Relaxed structures: F-43m TiCoSb(110) on P2/c ScTaO4(110)

3 cells of TiCoSb(110) on 2 of ScTaO4(110), with [1-1-2] along [1-10]; the film is strained by +4.2% and +0.8% in the plane and −1.7% along its normal. The learned potential PET-MAD placed the film on the substrate, for up to three pairs of terminations. DFT then relaxed up to 6 Å on each side of the interface, with the rest of the substrate held and the rest of the film rigid, and the same atoms of each slab alone.

The interface (33 Co, 80 O, 33 Sb, 20 Sc, 20 Ta and 33 Ti atoms), relaxed in r2SCAN+rVV10:
219
Lattice="-0.1221 7.4342 0 -10.2169 0 0 0 0 53.76" pbc="T T F"
O -8.853 0.898 6.659
O -3.745 0.898 6.659
O -8.394 4.347 6.722
O -3.286 4.347 6.722
Sc -8.621 6.354 7.292
Sc -3.513 6.354 7.292
Ta -8.872 2.64 7.402
Ta -3.764 2.64 7.402
O -5.492 3.022 7.815
O -0.383 3.022 7.815
O -6.865 6.916 7.913
O -1.757 6.916 7.913
O -7.984 2.359 9.037
O -2.876 2.359 9.037
O -9.606 6.033 9.05
O -4.498 6.033 9.05
Ta -6.19 6.923 9.639
Ta -1.082 6.923 9.639
Sc -6.192 3.192 9.686
Sc -1.083 3.192 9.686
O -5.337 1.213 9.886
O -0.229 1.213 9.886
O -7.102 5.03 9.921
O -1.994 5.03 9.921
O -9.549 3.717 10.738
O -4.441 3.717 10.738
O -7.835 7.325 10.691
O -2.727 7.325 10.691
Sc -8.721 1.682 10.952
Sc -3.613 1.682 10.952
Ta -8.745 5.409 10.953
Ta -3.637 5.409 10.953
O -5.266 6.382 11.483
O -0.158 6.382 11.483
O -6.998 2.675 11.606
O -1.889 2.675 11.606
O -7.994 5.328 12.68
O -2.885 5.328 12.68
O -9.679 1.627 12.78
O -4.571 1.627 12.78
Ta -6.202 2.616 13.316
Ta -1.094 2.616 13.316
Sc -6.263 6.332 13.317
Sc -1.155 6.332 13.317
O -5.439 4.335 13.521
O -0.331 4.335 13.521
O -7.125 0.713 13.554
O -2.017 0.713 13.554
O -7.834 2.98 14.379
O -2.725 2.98 14.379
O -9.642 6.793 14.412
O -4.533 6.793 14.412
Ta -8.757 1.078 14.617
Ta -3.648 1.078 14.617
Sc -8.818 4.796 14.616
Sc -3.709 4.796 14.616
O -5.28 2.066 15.153
O -0.171 2.066 15.153
O -7.087 5.8 15.253
O -1.979 5.8 15.253
O -7.994 0.995 16.346
O -2.885 0.995 16.346
O -9.802 4.729 16.446
O -4.693 4.729 16.446
Sc -6.263 1.999 16.983
Sc -1.155 1.999 16.983
Ta -6.324 5.717 16.982
Ta -1.216 5.717 16.982
O -5.439 0.002 17.187
O -0.331 0.002 17.187
O -7.247 3.815 17.22
O -2.139 3.815 17.22
O -7.956 6.082 18.045
O -2.848 6.082 18.045
O -9.642 2.46 18.078
O -4.533 2.46 18.078
Sc -8.818 0.463 18.282
Sc -3.709 0.463 18.282
Ta -8.879 4.179 18.283
Ta -3.77 4.179 18.283
O -5.402 5.168 18.819
O -0.293 5.168 18.819
O -7.087 1.467 18.919
O -1.979 1.467 18.919
O -8.093 4.106 20.007
O -3.011 4.085 20.01
O -9.773 0.427 20.108
O -4.71 0.416 20.083
Ta -6.305 1.395 20.633
Sc -6.357 5.14 20.628
Ta -1.227 1.357 20.651
Sc -1.288 5.045 20.663
O -5.587 3.128 20.846
O -0.402 3.044 20.907
O -7.357 6.929 20.863
O -2.252 6.878 20.878
O -2.858 1.749 21.676
O -9.782 5.534 21.72
O -4.653 5.576 21.706
O -7.885 1.746 21.839
Sc -8.847 3.589 21.925
Ta -9.004 7.24 21.921
Sc -3.857 3.569 21.957
Ta -3.885 7.293 21.965
O -0.341 0.685 22.498
O -5.373 0.898 22.479
O -2.066 4.359 22.601
O -7.177 4.669 22.61
O -3.146 7.159 23.628
O -8.359 7.187 23.66
O -9.571 3.725 23.82
O -4.716 3.767 23.799
Sc -6.664 0.884 24.086
Ta -1.122 3.865 24.188
Sc -1.239 0.15 24.266
Ta -6.292 4.544 24.264
O -1.56 2.086 24.594
O -5.76 6.459 24.677
O -7.168 2.778 24.769
O -1.541 5.529 25.117
Ti -8.393 2.489 26.365
Co -1.305 2.551 26.532
Ti -5.512 7.215 26.545
Sb -3.922 2.346 26.571
Co -7.782 0.134 26.729
Ti -2.145 4.832 26.788
Sb -0.052 0.276 26.905
Co -4.695 4.823 26.9
Sb -7.272 5.092 26.868
Sb -0.281 3.656 28.585
Sb -7.024 1.269 28.738
Ti -2.056 1.281 28.661
Co -7.992 3.622 28.703
Ti -5.376 3.706 28.691
Co -1.197 6.12 28.681
Sb -3.762 6.248 28.722
Co -4.51 1.183 28.755
Ti -8.943 6.174 28.808
Sb -0.294 0.029 30.731
Ti -8.827 2.464 30.703
Sb -3.703 2.493 30.743
Co -1.149 2.465 30.688
Sb -7.143 4.945 30.726
Co -4.583 4.926 30.739
Ti -2.024 4.924 30.688
Co -8.066 7.387 30.723
Ti -5.486 7.411 30.74
Sb -7.085 1.246 32.748
Co -4.529 1.199 32.749
Ti -1.983 1.236 32.749
Co -7.975 3.677 32.749
Ti -5.429 3.714 32.749
Sb -0.314 3.724 32.748
Ti -8.876 6.192 32.749
Sb -3.761 6.202 32.748
Co -1.205 6.155 32.749
Sb -0.253 0.007 34.778
Co -1.144 2.438 34.779
Ti -8.815 2.475 34.779
Sb -3.7 2.485 34.778
Co -4.59 4.916 34.779
Sb -7.146 4.963 34.778
Ti -2.044 4.953 34.779
Co -8.037 7.394 34.779
Ti -5.49 7.431 34.779
Sb -7.085 1.246 36.808
Co -4.529 1.199 36.809
Ti -1.983 1.236 36.809
Co -7.975 3.677 36.809
Ti -5.429 3.714 36.809
Sb -0.314 3.724 36.808
Ti -8.876 6.192 36.809
Sb -3.761 6.202 36.808
Co -1.205 6.155 36.809
Sb -0.253 0.007 38.838
Co -1.144 2.438 38.84
Ti -8.815 2.475 38.84
Sb -3.7 2.485 38.838
Co -4.59 4.916 38.84
Sb -7.146 4.963 38.838
Ti -2.044 4.953 38.84
Co -8.037 7.394 38.84
Ti -5.49 7.431 38.84
Sb -7.085 1.246 40.869
Co -4.529 1.199 40.87
Ti -1.983 1.236 40.87
Co -7.975 3.677 40.87
Ti -5.429 3.714 40.87
Sb -0.314 3.724 40.869
Ti -8.876 6.192 40.87
Sb -3.761 6.202 40.869
Co -1.205 6.155 40.87
Sb -0.26 0.002 42.907
Co -1.148 2.433 42.861
Ti -8.819 2.47 42.87
Sb -3.706 2.48 42.907
Co -4.595 4.911 42.861
Ti -2.049 4.948 42.87
Sb -7.152 4.958 42.907
Co -8.041 7.389 42.861
Ti -5.495 7.426 42.87
Co -4.567 1.156 44.918
Sb -7.09 1.254 44.868
Co -8.013 3.634 44.918
Sb -0.32 3.732 44.868
Co -1.243 6.112 44.918
Sb -3.766 6.21 44.868
Ti -1.973 1.243 44.977
Ti -5.419 3.721 44.977
Ti -8.865 6.199 44.977
Co -1.191 2.38 46.743
Co -4.637 4.858 46.743
Co -8.083 7.336 46.743
Ti -8.864 2.415 46.773
Ti -2.093 4.893 46.773
Ti -5.54 7.371 46.773
Sb -3.761 2.423 47.088
Sb -7.207 4.901 47.088
Sb -0.437 7.379 47.088

The strained slab of F-43m TiCoSb(110) alone (33 Co, 33 Sb and 33 Ti atoms), relaxed in r2SCAN+rVV10:
99
Lattice="-0.1221 7.4342 0 -10.2169 0 0 0 0 33.6" pbc="T T F"
Sb -3.758 2.425 6.486
Sb -7.205 4.904 6.486
Sb -0.434 7.381 6.486
Ti -8.848 2.429 6.842
Ti -2.078 4.906 6.842
Ti -5.524 7.385 6.842
Co -1.151 2.451 6.867
Co -4.598 4.929 6.867
Co -8.044 7.407 6.867
Ti -1.917 1.31 8.622
Ti -5.363 3.788 8.622
Ti -8.81 6.266 8.622
Co -4.534 1.192 8.668
Sb -7.035 1.321 8.746
Co -7.98 3.671 8.668
Sb -0.264 3.799 8.746
Co -1.21 6.149 8.668
Sb -3.71 6.277 8.747
Co -7.88 0.012 10.737
Ti -5.341 0.019 10.733
Sb -0.226 0.044 10.696
Ti -8.787 2.497 10.733
Sb -3.672 2.522 10.696
Co -1.109 2.49 10.737
Sb -7.119 5 10.696
Co -4.556 4.968 10.737
Ti -2.016 4.975 10.734
Co -4.49 1.246 12.742
Sb -7.046 1.293 12.741
Ti -1.944 1.283 12.742
Co -7.937 3.724 12.742
Ti -5.391 3.761 12.742
Sb -0.276 3.771 12.741
Ti -8.837 6.239 12.742
Sb -3.722 6.249 12.741
Co -1.166 6.202 12.742
Co -7.876 0.007 14.772
Ti -5.33 0.044 14.773
Sb -0.215 0.054 14.771
Ti -8.776 2.522 14.773
Sb -3.661 2.532 14.771
Co -1.105 2.485 14.772
Sb -7.107 5.01 14.771
Co -4.552 4.963 14.772
Ti -2.005 5 14.773
Co -4.49 1.246 16.803
Sb -7.046 1.293 16.802
Ti -1.944 1.283 16.803
Co -7.937 3.724 16.803
Ti -5.391 3.761 16.803
Sb -0.276 3.771 16.802
Ti -8.837 6.239 16.803
Sb -3.722 6.249 16.802
Co -1.166 6.202 16.803
Co -7.876 0.007 18.833
Ti -5.33 0.044 18.833
Sb -0.215 0.054 18.832
Ti -8.776 2.522 18.833
Sb -3.661 2.532 18.832
Co -1.105 2.485 18.833
Sb -7.107 5.01 18.832
Co -4.552 4.963 18.833
Ti -2.005 5 18.833
Co -4.49 1.246 20.863
Sb -7.046 1.293 20.862
Ti -1.944 1.283 20.864
Co -7.937 3.724 20.863
Ti -5.391 3.761 20.864
Sb -0.276 3.771 20.862
Ti -8.837 6.239 20.864
Sb -3.722 6.249 20.862
Co -1.166 6.202 20.863
Co -7.88 0.002 22.855
Ti -5.334 0.039 22.863
Sb -0.221 0.049 22.901
Ti -8.781 2.517 22.863
Sb -3.667 2.527 22.901
Co -1.11 2.48 22.855
Sb -7.113 5.005 22.901
Co -4.556 4.958 22.855
Ti -2.01 4.995 22.863
Co -4.528 1.203 24.911
Sb -7.052 1.301 24.862
Co -7.975 3.681 24.911
Sb -0.281 3.779 24.862
Co -1.204 6.159 24.911
Sb -3.728 6.257 24.862
Ti -1.934 1.29 24.97
Ti -5.38 3.768 24.97
Ti -8.827 6.247 24.97
Co -1.152 2.427 26.736
Co -4.598 4.905 26.736
Co -8.045 7.383 26.736
Ti -8.825 2.462 26.767
Ti -2.055 4.94 26.767
Ti -5.501 7.418 26.767
Sb -3.722 2.47 27.081
Sb -7.169 4.948 27.081
Sb -0.398 7.426 27.081
